Relaxed structures from a DFT study of an N vacancy near the interface of Si4O5N2 on Si(001)

They can include metastable forms and reference structures, such as a clean host or a free molecule. Learned potentials proposed many of the starting structures, and made any amorphous part.

A periodic cell (H12N43O108Si308, net moment 1 μB), relaxed in HSE06:
471
Lattice="11.5491 11.5491 0 -11.5491 11.5491 0 -0.5436 -0.5228 28.8671" pbc="T T T"
O -0.641 18.841 0.146
O -0.623 7.286 0.171
O -8.26 11.325 0.342
O -11.179 11.358 0.316
O 0.447 11.356 0.42
Si 10.275 11.408 0.498
Si -2.253 3.808 0.558
O 5.173 6.127 0.607
Si -6.619 11.259 0.636
Si -1.204 11.417 0.555
Si -2.244 15.386 0.575
O 5.138 17.562 0.623
Si 2.198 3.586 0.662
Si -6.97 7.528 0.686
Si 4.625 7.652 0.652
Si 2.207 15.113 0.67
Si 5.19 14.753 0.814
Si -6.366 14.882 0.838
Si -2.065 7.442 1.011
Si 2.311 7.645 1.022
Si -2.089 19.007 0.975
Si 2.276 19.136 1.041
Si 4.379 11.246 1.081
Si -9.723 11.361 1.128
Si 1.862 11.364 1.328
Si -1.988 13.342 1.837
Si 9.531 13.32 1.823
O -5.994 8.075 1.866
O 5.538 8.155 1.896
Si 1.808 5.566 2.02
Si -1.993 9.57 1.987
Si 9.525 9.578 1.967
Si 5.469 16.733 2.034
Si -6.086 16.851 2.034
Si 1.797 17.074 2.048
Si -6.08 13.036 2.132
Si 1.826 1.842 2.235
Si -2.172 5.499 2.217
Si -2.176 17.08 2.217
Si -6.027 9.667 2.305
Si 5.367 13.004 2.255
Si 1.835 13.434 2.315
Si 1.799 20.98 2.388
Si 1.814 9.394 2.487
Si 5.452 9.703 2.463
Si -3.98 13.274 3.27
Si 7.535 13.252 3.284
Si -0.214 1.857 3.413
Si -4.163 5.589 3.414
Si -0.147 5.564 3.421
Si -3.941 9.65 3.401
Si 7.599 9.663 3.428
Si -0.218 13.43 3.448
Si -0.158 17.116 3.433
Si -4.16 17.165 3.42
Si 3.644 5.579 3.516
Si 3.652 17.102 3.521
Si -0.232 21.006 3.52
Si -0.237 9.439 3.563
Si -7.865 13.278 3.636
Si -7.877 9.57 3.749
Si 3.651 13.351 3.762
Si 3.642 9.536 3.897
Si -4.063 7.599 4.706
Si 7.485 7.612 4.723
Si -4.067 15.207 4.738
Si 7.475 15.192 4.744
Si -0.218 7.478 4.842
Si -3.977 11.486 4.825
Si -0.196 11.454 4.803
Si 11.351 11.45 4.789
Si -0.208 19.052 4.821
Si -0.183 3.706 4.855
Si 3.686 3.693 4.914
Si 7.574 11.489 4.856
Si -0.198 15.275 4.887
Si 3.69 19.064 4.876
Si 3.661 7.47 4.962
Si 3.654 15.298 5.01
Si -7.918 11.453 5.057
Si 3.612 11.476 5.119
Si -2.154 19.085 6.149
Si -2.149 3.703 6.163
Si 1.732 3.686 6.237
Si -2.166 7.523 6.153
Si 1.694 7.511 6.237
Si 5.633 7.549 6.215
Si -5.919 7.557 6.188
Si -5.901 11.43 6.225
Si -2.086 11.448 6.203
Si 9.475 11.45 6.211
Si -5.92 15.228 6.218
Si 5.634 15.236 6.245
Si -2.161 15.261 6.18
Si 1.724 19.086 6.19
Si -9.893 11.439 6.256
Si 1.636 11.447 6.298
Si 5.646 11.433 6.253
Si 1.698 15.265 6.292
Si -2.117 9.479 7.514
Si 9.438 9.482 7.519
Si 1.701 21.028 7.536
Si 1.714 1.785 7.614
Si -5.909 5.639 7.572
Si -2.148 5.623 7.554
Si 1.718 5.61 7.61
Si -5.94 9.485 7.553
Si 1.689 9.474 7.557
Si 5.607 9.483 7.57
Si -5.935 13.321 7.594
Si -2.11 13.348 7.58
Si 1.697 13.346 7.644
Si 5.616 13.327 7.615
Si 9.449 13.351 7.58
Si -5.911 17.17 7.571
Si -2.147 17.187 7.557
Si 1.717 17.205 7.614
Si -0.219 5.624 8.946
Si 3.684 5.63 8.926
Si -7.908 9.5 8.87
Si -4.021 9.493 8.912
Si -0.21 9.487 8.916
Si 3.636 9.497 8.88
Si 7.532 9.494 8.918
Si -7.879 13.306 8.92
Si -4.027 13.312 8.947
Si 3.665 13.31 8.933
Si -0.219 17.198 8.95
Si 3.686 17.191 8.927
Si -0.197 21.04 8.907
Si -0.191 1.787 8.964
Si -4.027 5.635 8.965
Si -0.209 13.338 8.979
Si 7.531 13.316 8.953
Si -4.028 17.181 8.964
Si -0.18 -0.156 10.312
Si -4.035 3.686 10.285
Si -0.186 3.694 10.309
Si -7.896 7.606 10.258
Si -4.023 7.59 10.286
Si -0.187 7.588 10.279
Si 3.648 7.597 10.259
Si 7.521 7.588 10.287
Si -7.896 11.385 10.282
Si -4.035 11.392 10.322
Si -0.19 11.391 10.321
Si 3.649 11.385 10.289
Si 7.519 11.395 10.324
Si -7.872 15.225 10.266
Si -4.034 15.231 10.283
Si 3.675 15.234 10.268
Si -0.188 15.256 10.307
Si -0.187 19.151 10.285
Si -2.121 3.646 11.625
Si 1.765 3.661 11.639
Si -2.096 7.612 11.634
Si -5.973 7.669 11.609
Si 5.572 7.666 11.609
Si -5.958 15.234 11.63
Si -2.122 15.198 11.623
Si 1.763 15.214 11.638
Si 5.591 15.237 11.63
Si -2.099 19.168 11.633
Si 1.736 7.562 11.655
Si -9.79 11.383 11.684
Si -5.991 11.392 11.662
Si -2.106 11.396 11.687
Si 1.753 11.381 11.687
Si 5.559 11.393 11.662
Si 9.451 11.4 11.683
Si 1.74 19.117 11.655
Si -2.071 5.618 12.841
Si -6.014 5.701 12.838
Si 5.532 5.698 12.839
Si -2.074 17.172 12.836
Si 1.753 5.591 12.961
Si -5.989 13.31 13.016
Si 5.56 13.312 13.015
Si 1.754 17.145 12.959
Si -2.11 1.764 13.057
Si 1.744 1.758 13.058
Si -9.749 9.469 13.078
Si -5.937 9.529 13.112
Si -2.109 9.497 13.079
Si 1.795 9.464 13.078
Si 5.609 9.528 13.108
Si 9.442 9.503 13.075
Si -2.112 13.313 13.056
Si 1.741 13.308 13.055
Si -4.039 5.779 14.032
Si -4.04 17.328 14.028
Si -0.215 5.442 14.244
Si -0.217 16.996 14.237
Si 3.693 5.675 14.301
Si 3.696 17.227 14.298
Si -0.186 1.712 14.436
Si -0.158 9.421 14.397
Si -4.073 13.277 14.379
Si -0.188 13.259 14.432
Si 7.477 13.278 14.377
Si -7.878 13.364 14.433
Si 3.669 13.364 14.428
Si -0.155 20.976 14.391
Si -7.839 9.461 14.525
Si 3.707 9.459 14.52
Si -3.999 9.626 14.517
Si 7.55 9.63 14.509
Si -4.223 3.866 15.276
Si -4.226 15.415 15.273
Si -0.126 7.364 15.525
Si -0.123 18.92 15.516
Si -4.02 7.543 15.584
Si 7.528 7.547 15.573
Si 3.605 3.812 15.737
Si 3.606 15.362 15.73
Si -0.267 3.619 15.825
Si -11.734 11.318 15.803
Si -0.19 11.316 15.802
Si -7.816 11.452 15.812
Si 3.73 11.45 15.804
Si -0.273 15.17 15.812
Si -7.806 7.47 15.863
Si 3.739 7.47 15.863
Si 7.62 11.538 16.048
Si -3.933 11.539 16.055
Si -2.484 3.863 16.737
Si -2.486 15.415 16.731
Si -2.065 7.075 16.77
Si -5.931 15.995 16.786
Si 5.618 15.992 16.786
Si -2.063 18.635 16.756
Si -5.763 6.793 16.947
Si 5.787 6.796 16.935
Si 1.691 6.874 16.914
Si 1.692 18.429 16.906
Si -9.803 11.742 17.014
Si 1.744 11.736 17.008
H -9.825 13.242 17.005
H 1.723 13.235 17.005
Si 1.692 15.928 17.032
Si 1.7 4.372 17.055
Si -5.975 11.515 17.31
Si 5.577 11.507 17.294
N -2.257 5.424 17.415
N -2.25 16.982 17.393
Si -1.875 11.507 17.47
Si 9.68 11.512 17.467
O -3.251 2.752 17.752
O -3.252 14.312 17.757
O 1.384 7.831 18.221
O -6.186 10.121 18.209
O 5.361 10.112 18.19
O 1.394 19.387 18.215
O -5.511 15.499 18.329
O 6.038 15.49 18.327
N -1.789 7.632 18.405
O -2.083 10.227 18.444
O 9.469 10.234 18.444
N -5.905 12.9 18.421
N 5.652 12.889 18.407
N -1.781 19.188 18.393
O -1.304 1.111 18.528
O 1.981 3.713 18.542
O -5.25 6.968 18.502
O 6.305 6.974 18.486
O -1.314 12.655 18.533
O 1.959 15.259 18.513
Si -4.649 14.148 18.591
Si 6.902 14.14 18.585
Si -1.849 6.01 18.948
Si -1.838 17.562 18.926
Si -9.7 11.502 19.349
Si 1.848 11.495 19.342
Si -2.163 8.936 19.413
O -0.408 17.006 19.44
Si -2.157 20.489 19.407
O -0.419 5.454 19.466
O 3.422 8.668 19.546
Si 4.429 9.942 19.532
O -8.124 8.673 19.558
Si -7.117 9.948 19.551
N 3.564 11.446 19.59
N -7.986 11.452 19.608
Si 1.818 8.37 19.674
Si 1.82 19.923 19.671
Si -7.009 12.876 19.787
Si 4.542 12.87 19.763
N 1.05 1.491 19.939
Si -4.404 7.063 19.885
N 1.047 13.034 19.927
Si -4.394 18.609 19.866
Si -0.675 1.315 20.029
Si 1.925 3.043 20.021
N -3.746 8.666 20.017
N 7.808 8.667 20.004
N -10.351 9.99 20.035
N 1.199 9.987 20.04
Si -0.676 12.857 20.029
Si 1.916 14.589 19.988
N -3.056 5.93 20.132
O -4.139 13.855 20.09
O 7.41 13.852 20.084
N -3.049 17.469 20.103
N 3.479 14.079 20.516
N -8.066 14.075 20.568
O 1.368 7.104 20.671
O -1.164 9.023 20.741
O 1.368 18.652 20.662
O -1.162 20.578 20.738
Si 0.451 5.71 20.815
O -6.135 9.709 20.81
O 5.412 9.706 20.79
O -3.992 11.242 20.821
O 7.548 11.244 20.831
Si 0.457 17.253 20.795
O -1.399 2.483 20.895
H -5.401 6.837 20.934
H 6.155 6.829 20.91
O -0.922 11.53 20.904
O 10.625 11.536 20.903
O -1.389 14.022 20.906
O 1.332 15.844 20.938
O 1.328 4.301 20.963
Si -4.534 9.739 21.075
Si 7.011 9.736 21.06
Si -0.085 10.181 21.17
Si -4.501 12.733 21.224
Si 7.041 12.74 21.225
Si -0.084 21.738 21.168
N -6.18 12.716 21.331
N 5.359 12.734 21.321
Si -2.52 5.652 21.736
Si -2.516 17.179 21.705
N -0.785 5.888 22.035
H 2.905 12.08 22.046
Si 3.859 13.192 22.022
N -0.783 17.411 22.012
H -8.646 12.075 22.084
Si -7.664 13.162 22.069
O -2.89 4.158 22.223
O -2.897 15.692 22.201
Si -2.288 2.665 22.261
Si -2.288 14.204 22.265
O -3.559 13.205 22.447
O 7.985 13.22 22.445
O -3.447 18.216 22.522
O -3.441 6.693 22.568
O 7.293 9.236 22.585
O -4.237 9.261 22.607
O 0.552 10.349 22.664
O -10.984 10.364 22.656
O 5.638 7.368 23.325
Si -4.31 7.813 23.328
Si 7.221 7.775 23.276
O -5.89 7.411 23.387
O -1.369 2.421 23.558
O -7.575 13.585 23.643
O 3.867 13.678 23.577
O -1.39 13.973 23.58
H 1.295 4.781 23.732
Si -0.581 6.178 23.726
H 1.266 16.241 23.729
Si -0.574 17.685 23.704
O -0.739 7.759 24.087
Si -10.505 10.877 24.148
Si 1.022 10.882 24.149
O -0.713 19.264 24.073
N 0.864 5.479 24.322
O -8.287 8.069 24.346
O 3.235 8.062 24.341
O 2.521 11.503 24.332
H -4.455 15.894 24.34
N 0.863 16.97 24.302
H -4.463 4.389 24.356
O -9.002 11.477 24.364
O -1.895 17.064 24.429
O -1.894 5.55 24.46
O 0.096 0.548 24.61
O 0.056 12.084 24.613
Si -6.811 7.498 24.712
Si 4.718 7.467 24.652
Si 3.59 12.63 24.828
Si -1.019 1.66 24.935
N -3.707 7.755 24.933
Si -7.939 12.585 24.916
N -3.7 19.267 24.867
Si -1.052 13.2 24.953
N 0.911 9.483 25.133
N 0.922 21.012 25.103
N -4.418 4.951 25.192
O 4.989 11.887 25.176
N -4.421 16.479 25.161
O 4.616 5.991 25.349
Si -3.152 6.096 25.327
Si -3.151 17.62 25.289
Si -0.592 20.278 25.336
O -6.916 6.021 25.406
Si -0.616 8.757 25.364
O 9.851 9.892 25.431
O -6.612 11.814 25.434
Si -9.324 8.471 25.543
O -1.739 9.906 25.476
Si 2.223 8.489 25.555
O -2.316 12.456 25.64
O 9.272 12.454 25.616
N -6.155 8.616 25.845
N 5.407 8.581 25.753
N 7.341 10.54 25.871
O -0.507 2.782 25.968
Si 1.356 5.55 25.975
Si 7.087 8.821 25.953
O -0.518 14.307 25.99
Si 1.354 17.065 25.955
Si -4.476 8.832 26.058
N -4.254 10.554 26.079
O -8.487 13.503 26.131
O 3.1 13.471 26.118
Si -5.79 5.134 26.198
O 1.839 7.071 26.243
Si 8.951 10.99 26.218
Si -5.795 16.682 26.156
O 1.826 18.59 26.196
Si -2.62 11.007 26.294
O 2.482 4.463 26.383
Si 6 11.491 26.386
O 2.475 15.977 26.382
O -0.627 7.906 26.732
O -8.581 9.336 26.674
O 2.997 9.369 26.666
Si -5.614 11.462 26.682
O -0.619 19.447 26.715
N -6.439 15.226 26.805
N 5.108 15.214 26.811
N -2.659 6.169 26.948
N -2.661 17.722 26.911
N 0.012 5.25 27.016
Si -8.135 14.842 27.012
Si 3.418 14.816 27.012
N 0.01 16.785 27.005
Si 4.524 9.136 27.1
Si -7.086 9.084 27.198
O 6.49 12.829 27.155
Si -0.396 3.608 27.346
O -5.081 12.842 27.341
Si -1.072 6.511 27.436
Si -0.393 15.149 27.358
O -5.235 17.596 27.386
Si -1.074 18.053 27.413
O -5.226 6.01 27.454
O 7.475 8.406 27.481
O 5.188 10.57 27.476
O -4.086 8.372 27.57
O 9.199 10.969 27.826
N -6.46 10.532 27.899
O -2.252 10.999 27.878
Si 6.076 14.227 27.896
Si -5.476 14.306 27.949
Si -3.907 18.375 27.9
Si -3.9 6.792 27.96
O 0.71 2.843 28.226
O 0.706 14.378 28.242
O -1.683 3.567 28.29
O -7.158 7.879 28.254
O 4.533 8.033 28.262
O -1.674 15.134 28.307
O -4.133 3.357 28.488
O -4.121 14.982 28.505
H 1.222 18.83 28.545
H 1.187 7.402 28.567
N 3.188 14.511 28.725
N -8.363 14.568 28.729

A periodic cell (H12N43O108Si308, charge -1), relaxed in HSE06:
471
Lattice="11.5491 11.5491 0 -11.5491 11.5491 0 -0.5436 -0.5228 28.8671" pbc="T T T"
O -0.643 18.858 0.146
O -0.622 7.291 0.177
O -8.264 11.327 0.343
O -11.185 11.358 0.315
O 0.474 11.352 0.445
Si 10.265 11.404 0.491
Si -2.254 3.805 0.553
O 5.172 6.149 0.622
Si 4.636 7.684 0.636
Si -6.623 11.265 0.642
Si -1.166 11.416 0.571
Si -2.238 15.388 0.582
O 5.135 17.565 0.62
Si 2.2 3.596 0.667
Si -6.97 7.529 0.691
Si 2.216 15.094 0.68
Si 5.205 14.72 0.813
Si -6.364 14.899 0.848
Si 4.36 11.252 0.905
Si -2.062 7.444 1.021
Si 2.321 7.673 1.037
Si -2.095 19.02 0.972
Si 2.275 19.133 1.049
Si -9.73 11.363 1.128
Si 1.913 11.359 1.365
O 5.56 8.228 1.846
Si -1.978 13.343 1.843
Si 9.513 13.315 1.82
O -5.991 8.082 1.865
Si 1.811 5.582 2.016
Si -1.99 9.573 1.996
Si 9.492 9.589 1.973
Si 5.467 16.717 2.021
Si -6.091 16.871 2.041
Si 1.8 17.065 2.048
Si -6.082 13.045 2.135
Si 1.819 1.845 2.234
Si -2.175 5.495 2.217
Si 5.336 12.939 2.206
Si -2.179 17.09 2.215
Si -6.032 9.671 2.311
Si 1.834 13.43 2.337
Si 5.368 9.781 2.426
Si 1.786 20.981 2.388
Si 1.8 9.394 2.525
Si 7.493 13.245 3.262
Si -3.977 13.277 3.27
Si -0.226 1.856 3.407
Si -4.171 5.588 3.408
Si -0.148 5.565 3.42
Si -3.943 9.652 3.404
Si 7.529 9.682 3.407
Si -0.16 17.118 3.433
Si -4.164 17.177 3.422
Si 3.636 5.58 3.525
Si -0.215 13.44 3.458
Si 3.655 17.093 3.52
Si -0.252 21.009 3.515
Si -0.248 9.428 3.583
Si -7.872 13.276 3.637
Si -7.888 9.565 3.749
Si 3.671 13.354 3.751
Si 3.638 9.501 3.912
Si -4.069 7.596 4.706
Si 7.464 7.632 4.709
Si -4.073 15.213 4.737
Si 7.46 15.183 4.729
Si -3.979 11.489 4.827
Si -0.199 11.455 4.805
Si 7.564 11.493 4.849
Si 11.342 11.451 4.786
Si -0.219 19.055 4.818
Si -0.193 3.705 4.851
Si 3.678 3.692 4.915
Si -0.234 7.471 4.856
Si -0.211 15.282 4.894
Si 3.682 19.056 4.873
Si 3.639 7.455 4.985
Si 3.643 15.291 5.009
Si -7.924 11.45 5.057
Si 3.611 11.467 5.096
Si -2.172 19.091 6.139
Si -2.165 3.7 6.154
Si 1.721 3.685 6.237
Si -2.179 7.515 6.162
Si 5.622 7.545 6.216
Si -5.927 7.555 6.186
Si -5.906 11.43 6.224
Si -2.088 11.45 6.205
Si 5.636 11.434 6.245
Si 9.463 11.451 6.205
Si -5.927 15.229 6.217
Si 5.624 15.237 6.24
Si -2.171 15.27 6.185
Si 1.715 19.086 6.187
Si 1.676 7.499 6.252
Si -9.901 11.438 6.254
Si 1.642 11.446 6.288
Si 1.689 15.27 6.292
Si -2.124 9.478 7.515
Si 9.429 9.484 7.515
Si 1.694 21.027 7.533
Si 1.705 1.783 7.612
Si -5.917 5.637 7.571
Si -2.163 5.614 7.557
Si 1.7 5.602 7.62
Si -5.945 9.483 7.551
Si 1.683 9.474 7.552
Si 5.599 9.484 7.564
Si -5.94 13.322 7.592
Si 1.692 13.344 7.637
Si 5.608 13.326 7.609
Si -2.117 13.351 7.58
Si 9.441 13.351 7.575
Si -5.918 17.17 7.575
Si -2.161 17.196 7.557
Si 1.705 17.206 7.614
Si 3.674 5.628 8.927
Si -7.914 9.5 8.867
Si -4.027 9.492 8.912
Si -0.215 9.487 8.914
Si 3.629 9.497 8.876
Si 7.523 9.494 8.914
Si -7.886 13.306 8.918
Si -4.033 13.313 8.948
Si 3.659 13.31 8.929
Si 7.522 13.315 8.949
Si -0.23 17.203 8.948
Si 3.677 17.192 8.924
Si -0.206 21.039 8.904
Si -0.201 1.786 8.962
Si -4.038 5.632 8.968
Si -0.235 5.616 8.953
Si -0.213 13.338 8.976
Si -4.037 17.182 8.969
Si -0.187 -0.156 10.31
Si -4.044 3.682 10.286
Si -0.196 3.689 10.315
Si -7.903 7.606 10.257
Si -4.03 7.588 10.287
Si -0.195 7.586 10.278
Si 3.641 7.598 10.257
Si 7.513 7.591 10.287
Si -7.901 11.385 10.28
Si -4.041 11.392 10.321
Si -0.196 11.391 10.319
Si 3.643 11.385 10.285
Si 7.512 11.394 10.321
Si -7.879 15.224 10.267
Si -4.04 15.231 10.284
Si 3.668 15.233 10.265
Si -0.194 15.257 10.303
Si -0.195 19.153 10.285
Si -2.131 3.642 11.629
Si 1.759 3.66 11.64
Si -2.102 7.611 11.634
Si -5.979 7.669 11.608
Si 5.565 7.667 11.608
Si -5.964 15.234 11.63
Si -2.126 15.198 11.623
Si 1.757 15.215 11.636
Si 5.583 15.236 11.63
Si -2.106 19.169 11.633
Si 1.73 7.561 11.653
Si -9.796 11.383 11.682
Si -5.996 11.392 11.662
Si -2.111 11.396 11.687
Si 1.748 11.381 11.685
Si 5.552 11.393 11.659
Si 9.445 11.4 11.681
Si 1.734 19.118 11.654
Si -2.077 5.617 12.841
Si -6.018 5.7 12.837
Si 5.527 5.699 12.839
Si -2.079 17.172 12.835
Si 1.748 5.591 12.96
Si -5.993 13.31 13.017
Si 5.554 13.311 13.015
Si 1.75 17.145 12.958
Si -2.116 1.761 13.059
Si 1.739 1.757 13.058
Si -9.753 9.469 13.077
Si -5.942 9.528 13.112
Si -2.114 9.497 13.079
Si 1.789 9.463 13.076
Si 5.604 9.529 13.107
Si 9.437 9.503 13.075
Si -2.116 13.313 13.055
Si 1.737 13.308 13.053
Si -4.043 5.779 14.032
Si -4.043 17.328 14.028
Si -0.219 5.443 14.244
Si -0.221 16.998 14.235
Si 3.689 5.675 14.301
Si 3.693 17.227 14.297
Si -0.19 1.712 14.436
Si -0.162 9.421 14.396
Si -4.076 13.277 14.379
Si -0.192 13.258 14.431
Si 7.471 13.277 14.379
Si -7.882 13.363 14.433
Si 3.664 13.364 14.427
Si -0.159 20.977 14.39
Si -7.842 9.461 14.525
Si 3.702 9.459 14.519
Si -4.003 9.625 14.518
Si 7.546 9.63 14.508
Si -4.225 3.866 15.277
Si -4.229 15.415 15.274
Si -0.129 7.364 15.525
Si -0.125 18.921 15.514
Si -4.022 7.542 15.586
Si 7.527 7.548 15.573
Si 3.603 3.812 15.737
Si 3.604 15.362 15.729
Si -0.269 3.619 15.825
Si -11.735 11.317 15.803
Si -0.193 11.316 15.802
Si -7.818 11.452 15.813
Si 3.727 11.45 15.803
Si -0.275 15.17 15.809
Si -7.806 7.469 15.864
Si 3.737 7.47 15.864
Si 7.619 11.536 16.047
Si -3.935 11.539 16.055
Si -2.484 3.864 16.737
Si -2.487 15.416 16.73
Si -2.065 7.075 16.771
Si -5.933 15.995 16.786
Si 5.616 15.991 16.788
Si -2.063 18.636 16.754
Si 5.786 6.795 16.935
Si 1.689 6.874 16.914
Si 1.691 18.43 16.905
Si -5.763 6.792 16.95
Si -9.804 11.742 17.014
Si 1.742 11.735 17.007
H -9.827 13.242 17.008
H 1.72 13.233 17.006
Si 1.689 15.928 17.028
Si 1.698 4.372 17.055
Si -5.975 11.515 17.31
Si 5.577 11.505 17.29
N -2.257 5.424 17.418
N -2.247 16.983 17.391
Si -1.875 11.507 17.47
Si 9.68 11.511 17.468
O -3.249 2.751 17.751
O -3.253 14.314 17.758
O 1.382 7.83 18.222
O -6.184 10.122 18.211
O 5.361 10.109 18.186
O 1.396 19.388 18.214
O -5.513 15.499 18.33
O 6.038 15.487 18.328
N -1.788 7.632 18.407
O -2.081 10.227 18.446
O 9.471 10.234 18.446
N -5.905 12.9 18.422
N 5.654 12.887 18.404
N -1.777 19.188 18.393
O -1.302 1.11 18.529
O 1.981 3.713 18.542
O -5.249 6.967 18.506
O 6.308 6.972 18.486
O -1.316 12.657 18.533
O 1.956 15.258 18.509
Si -4.649 14.149 18.592
Si 6.904 14.137 18.584
Si -1.832 17.562 18.923
Si -1.847 6.01 18.951
Si -9.698 11.501 19.349
Si 1.849 11.493 19.341
Si -2.16 8.937 19.415
O -0.4 17.006 19.437
Si -2.153 20.487 19.408
O -0.416 5.455 19.469
O 3.423 8.666 19.542
Si 4.431 9.94 19.528
O -8.121 8.673 19.558
Si -7.115 9.948 19.553
N 3.566 11.445 19.586
N -7.985 11.452 19.61
Si 1.819 8.369 19.673
Si 1.822 19.922 19.67
Si -7.007 12.876 19.788
Si 4.544 12.868 19.759
N 1.052 1.49 19.94
Si -4.401 7.062 19.889
N 1.048 13.032 19.926
Si -4.388 18.604 19.865
Si -0.673 1.315 20.029
Si 1.927 3.043 20.022
N -3.743 8.666 20.019
N 7.811 8.664 20.002
N -10.349 9.99 20.035
N 1.201 9.986 20.04
Si -0.674 12.856 20.029
Si 1.917 14.587 19.983
N -3.053 5.93 20.136
O 7.414 13.848 20.082
O -4.138 13.855 20.09
N -3.042 17.463 20.099
N 3.481 14.078 20.507
N -8.063 14.076 20.569
O 1.371 7.104 20.672
O -1.16 9.022 20.742
O 1.373 18.65 20.66
O -1.158 20.578 20.74
Si 0.454 5.711 20.819
O -6.132 9.708 20.812
O 5.413 9.704 20.785
O -3.991 11.242 20.819
O 7.548 11.242 20.832
Si 0.463 17.251 20.793
O -1.397 2.484 20.893
H -5.398 6.837 20.938
H 6.16 6.822 20.908
O -0.923 11.527 20.901
O 10.627 11.536 20.903
O -1.385 14.019 20.91
O 1.337 15.842 20.934
O 1.331 4.301 20.963
Si -4.53 9.74 21.078
Si 7.012 9.733 21.059
Si -0.082 10.182 21.172
Si -4.498 12.734 21.224
Si 7.043 12.739 21.225
Si -0.079 21.738 21.17
N -6.177 12.716 21.332
N 5.361 12.736 21.318
Si -2.514 5.655 21.741
Si -2.507 17.174 21.702
N -0.78 5.889 22.039
H 2.91 12.079 22.038
Si 3.857 13.196 22.016
N -0.775 17.405 22.009
H -8.645 12.081 22.086
Si -7.66 13.164 22.072
O -2.885 4.159 22.224
O -2.892 15.688 22.2
Si -2.283 2.666 22.263
Si -2.283 14.201 22.271
O -3.556 13.203 22.448
O 7.989 13.221 22.443
O -3.439 18.216 22.508
O -3.433 6.699 22.568
O 7.29 9.23 22.581
O -4.231 9.265 22.609
O -10.975 10.37 22.655
O 0.557 10.359 22.662
O 5.645 7.347 23.31
Si -4.3 7.817 23.335
Si 7.224 7.765 23.27
O -5.879 7.414 23.39
O -1.359 2.422 23.555
O -7.564 13.586 23.644
O 3.852 13.697 23.564
O -1.389 13.97 23.586
H 1.301 4.79 23.74
Si -0.576 6.183 23.732
H 1.256 16.21 23.747
Si -0.564 17.678 23.704
O -0.739 7.765 24.086
Si -10.49 10.88 24.148
O -0.692 19.258 24.068
Si 1.032 10.887 24.151
N 0.87 5.488 24.328
O 3.238 8.041 24.325
O -8.272 8.071 24.344
O 2.53 11.51 24.323
H -4.447 15.895 24.337
N 0.871 16.961 24.304
H -4.452 4.387 24.364
O -8.985 11.477 24.364
O -1.89 17.061 24.421
O -1.891 5.553 24.462
O 0.121 0.56 24.604
Si 4.726 7.456 24.642
O 0.064 12.088 24.617
Si -6.798 7.5 24.718
Si 3.6 12.64 24.817
Si -0.999 1.667 24.934
N -3.697 7.76 24.937
Si -7.927 12.588 24.922
N -3.687 19.262 24.853
Si -1.044 13.202 24.965
N 0.92 9.482 25.123
O 5.017 11.914 25.123
N 0.94 21.011 25.095
N -4.413 4.956 25.196
N -4.41 16.475 25.161
O 4.625 5.98 25.338
Si -3.146 6.098 25.334
Si -3.142 17.62 25.287
Si -0.573 20.274 25.329
O -6.908 6.024 25.409
Si -0.607 8.761 25.366
O -6.599 11.819 25.44
O -1.666 21.446 25.413
Si -9.31 8.47 25.541
Si 2.239 8.493 25.544
O -1.73 9.911 25.481
O 9.3 12.456 25.615
N 5.418 8.576 25.724
O -2.305 12.457 25.654
N 7.375 10.543 25.807
N -6.145 8.62 25.85
Si 7.093 8.828 25.928
O -0.492 2.795 25.963
Si 1.365 5.56 25.983
O -0.511 14.316 25.993
Si 1.361 17.062 25.959
Si -4.466 8.836 26.067
N -4.242 10.558 26.094
O -8.479 13.508 26.132
O 3.112 13.473 26.111
Si -5.784 5.133 26.205
O 1.849 7.081 26.246
Si 8.972 10.985 26.2
Si -5.786 16.682 26.156
O 1.836 18.588 26.188
Si -2.605 11.008 26.313
Si 6.04 11.504 26.323
O 2.487 4.468 26.383
O 2.48 15.973 26.386
O 3.021 9.397 26.623
O -0.62 7.908 26.731
O -8.571 9.336 26.672
Si -5.606 11.465 26.694
O -0.605 19.448 26.711
N -6.432 15.227 26.808
N 5.113 15.214 26.81
N -2.652 17.73 26.907
N 0.019 5.257 27.021
N -2.652 6.172 26.953
Si -8.13 14.848 27.017
Si 3.425 14.811 27.02
N 0.017 16.789 27.01
Si 4.54 9.149 27.084
O 6.525 12.843 27.096
Si -7.078 9.085 27.205
Si -0.388 3.615 27.348
Si -1.066 6.518 27.444
O 5.265 10.56 27.392
O -5.079 12.845 27.355
Si -0.384 15.152 27.367
O -5.221 17.593 27.383
Si -1.067 18.059 27.416
O -5.22 6.013 27.456
O 7.483 8.416 27.457
O -4.078 8.373 27.576
O 9.203 10.956 27.81
N -6.458 10.534 27.906
O -2.229 10.996 27.892
Si 6.085 14.211 27.882
Si -3.902 18.389 27.891
Si -3.894 6.792 27.969
Si -5.472 14.312 27.96
O 0.718 2.848 28.225
O 4.524 7.981 28.183
O 0.715 14.378 28.245
O -1.678 3.566 28.288
O -7.158 7.879 28.256
O -1.668 15.139 28.312
O -4.129 3.354 28.476
O -4.114 14.983 28.508
H 1.228 18.826 28.549
H 1.185 7.418 28.584
N 3.197 14.504 28.728
N -8.359 14.577 28.732
